Relaxed structures: amorphous Ta87Ti13 oxide

A learned potential made each cell by melting and quenching, and DFT then relaxed it at 0 K.

A cell of the glass, with its volume free (O73Ta26Ti4), relaxed in r2SCAN+rVV10:
103
Lattice="11.2658 0 0 0 11.2658 0 0 0 11.2658" pbc="T T T"
O 7.421 9.446 0.028
O 6.798 1.646 0.082
O 2.923 2.562 0.21
Ta 3.96 7.094 0.365
Ta 6.503 11.051 0.485
Ta 7.434 6.116 0.609
O 6.567 4.397 0.71
O 0.062 1.385 0.846
O 8.943 7.414 0.766
O 0.146 4.101 1.003
O 3.493 5.382 1.038
O 5.793 6.985 0.963
O 2.117 10.957 0.97
O 8.597 11.265 1.044
O 10.588 9.914 1.092
O 4.833 10.376 1.097
Ta 1.135 9.231 1.276
O 3.102 8.45 1.379
Ta 8.786 9.102 1.518
Ta 3.238 3.673 1.838
O 4.898 2.93 2.088
O 0.675 7.59 2.201
O 9.399 3.548 2.423
O 1.781 2.612 2.495
Ta 11.14 2.612 2.545
Ta 3.571 10.474 2.494
O 6.453 0.418 2.575
O 7.697 5.945 2.616
O 7.193 9.19 2.564
O 3.861 0.856 3.146
O 9.6 8.327 3.148
O 10.25 1.158 3.301
O 1.824 9.89 3.343
Ta 5.622 1.911 3.558
O 3.245 4.528 3.565
Ta 8.375 4.571 3.575
O 6.997 3.233 3.698
Ta 11.031 7.294 3.812
O 4.732 9.639 3.8
O 10.081 5.664 4.115
Ta 6.784 10.225 4.122
O 0.143 3.449 4.234
O 4.29 7.043 4.304
O 8.608 10.603 4.289
O 1.303 6.193 4.559
Ti 9.764 0.559 5.019
O 6.298 0.624 5.057
O 4.579 2.373 5.087
O 0.368 0.365 5.226
Ta 3.316 5.524 5.153
O 0.116 8.611 5.174
Ta 1.283 10.045 5.378
O 8.22 4.79 5.53
Ta 4.498 8.434 5.539
O 6.398 8.921 5.473
Ta 0.336 4.697 5.617
O 8.973 2.012 5.734
O 3.125 9.732 5.752
O 4.796 4.802 6.016
O 2.046 4.435 6.257
O 3.124 7.074 6.473
Ti 5.334 1.67 6.573
O 10.845 6.262 6.711
O 9.383 10.641 6.709
Ta 8.622 3.585 6.821
O 10.592 3.624 6.812
O 6.817 2.884 7.024
O 4.794 0.061 7.301
O 1.027 10.22 7.299
O 4.899 8.21 7.514
O 6.437 5.987 7.625
O 4.389 2.692 7.756
O 8.502 7.637 7.845
Ta 5.294 4.368 7.896
O 8.97 4.93 8.243
Ta 8.868 9.697 8.16
Ta 10.055 6.52 8.315
O 1.372 7.634 8.309
O 7.009 9.486 8.331
O 3.904 5.43 8.527
Ta 3.284 7.29 8.502
Ta 6.531 7.581 8.591
O 10.432 8.637 8.846
Ti 4.22 10.852 8.914
O 3.035 9.329 9.019
Ta 1.028 9.41 8.994
O 2.841 0.664 9.449
O 6.425 3.811 9.399
O 9.027 10.982 9.546
O 11.028 5.64 9.739
O 0.65 2.691 9.923
O 4.924 7.608 9.856
O 0.312 11.101 10.049
O 5.568 11.051 10.039
O 7.358 6.739 10.071
O 2.687 6.783 10.292
O 9.35 2.315 10.544
Ta 10.627 4.012 10.639
Ta 1.71 1.345 10.79
Ti 7.379 3.28 10.824
O 1.082 8.664 10.827
Ta 9.913 0.505 11.047
O 8.832 4.68 11.098

A cell of the glass, with its volume free (O73Ta26Ti4), relaxed in r2SCAN+rVV10:
103
Lattice="11.0182 0 0 0 11.0182 0 0 0 11.0182" pbc="T T T"
O 10.669 5.963 0.293
O 3.546 10.76 0.448
O 6.427 6.257 0.486
O 6.375 10.121 0.51
O 3.971 8.45 0.627
O 5.405 1.462 0.656
O 8.066 1.872 0.703
O 3.337 5.646 0.788
Ta 1.069 2.761 0.916
O 10.207 3.681 0.965
Ta 2.13 9.501 1.274
O 8.757 10.523 1.453
O 10.986 1.387 1.638
O 5.696 3.746 1.635
O 7.909 8.068 1.572
O 2.751 2.286 1.728
Ta 4.086 0.941 1.943
Ta 3.866 7.058 1.937
O 2.034 7.755 1.926
Ta 9.818 8.861 1.886
O 0.391 9.862 2.076
Ta 9.113 1.39 2.159
O 1.217 4.336 2.182
Ta 10.47 5.314 2.209
Ta 7.054 6.493 2.251
O 8.511 5.325 2.353
Ta 6.945 9.758 2.382
O 10.456 7.209 2.515
O 5.633 8.141 2.514
O 5.223 5.831 2.833
O 2.533 10.838 2.777
O 5.165 10.659 2.904
O 7.396 0.578 3.065
O 8.895 2.68 3.476
Ta 5.151 3.926 3.487
O 8.607 9.29 3.49
O 4.956 1.963 3.577
O 3.493 7.511 3.804
O 3.396 4.225 3.947
O 1.28 2.082 4.031
Ti 1.071 0.17 4.108
O 10.143 0.599 4.147
O 10.875 4.953 4.112
Ti 1.553 3.822 4.151
O 7.083 7.029 4.252
O 6.375 9.501 4.508
Ta 6.143 0.577 4.712
O 6.418 4.447 4.763
Ta 5.049 7.882 4.767
O 0.604 9.551 4.87
O 9.662 7.85 5.145
Ta 8.988 1.714 5.283
O 7.09 2.107 5.337
Ta 8.173 8.961 5.456
O 2.235 0.271 5.602
O 7.897 10.916 5.59
O 5.029 6.368 5.786
O 9.886 3.205 5.944
O 1.389 4.113 5.932
Ta 7.004 5.883 6.012
O 4.181 8.987 6.029
O 4.908 0.377 6.069
O 8.835 5.548 6.072
Ta 10.728 4.932 6.305
O 0.618 6.68 6.256
Ta 0.042 8.449 6.325
O 7.061 7.864 6.516
Ta 3.331 10.505 6.859
O 9.403 1.11 7.146
O 9.39 9.322 7.086
O 1.726 9.248 7.185
O 0.844 2.136 7.843
O 6.665 5.588 7.865
O 3.346 1.033 8.11
O 10.631 4.957 8.244
O 2.891 4.127 8.272
O 10.994 8.025 8.503
Ta 10.395 1.286 8.654
O 3.472 9.531 8.808
Ta 2.408 2.398 8.911
Ti 1.769 8.464 8.948
O 10.94 10.549 9.023
O 8.127 7.809 9.215
Ta 9.494 9.156 9.211
O 2.567 6.829 9.252
O 5.738 10.927 9.258
Ta 6.826 6.409 9.574
O 5.598 7.956 9.57
O 8.502 10.919 9.557
O 6.568 2.485 9.694
O 9.772 2.718 9.702
O 5.072 5.056 9.826
Ta 3.125 5.156 9.905
O 8.32 5.199 10
Ta 10.106 4.636 10.072
Ta 4.831 9.545 10.161
Ta 7.029 0.797 10.445
O 1.371 1.593 10.372
O 3.695 3.055 10.409
O 1.346 4.118 10.374
O 1.486 9.206 10.573
Ti 5.432 3.351 10.862
O 9.922 8.733 10.996
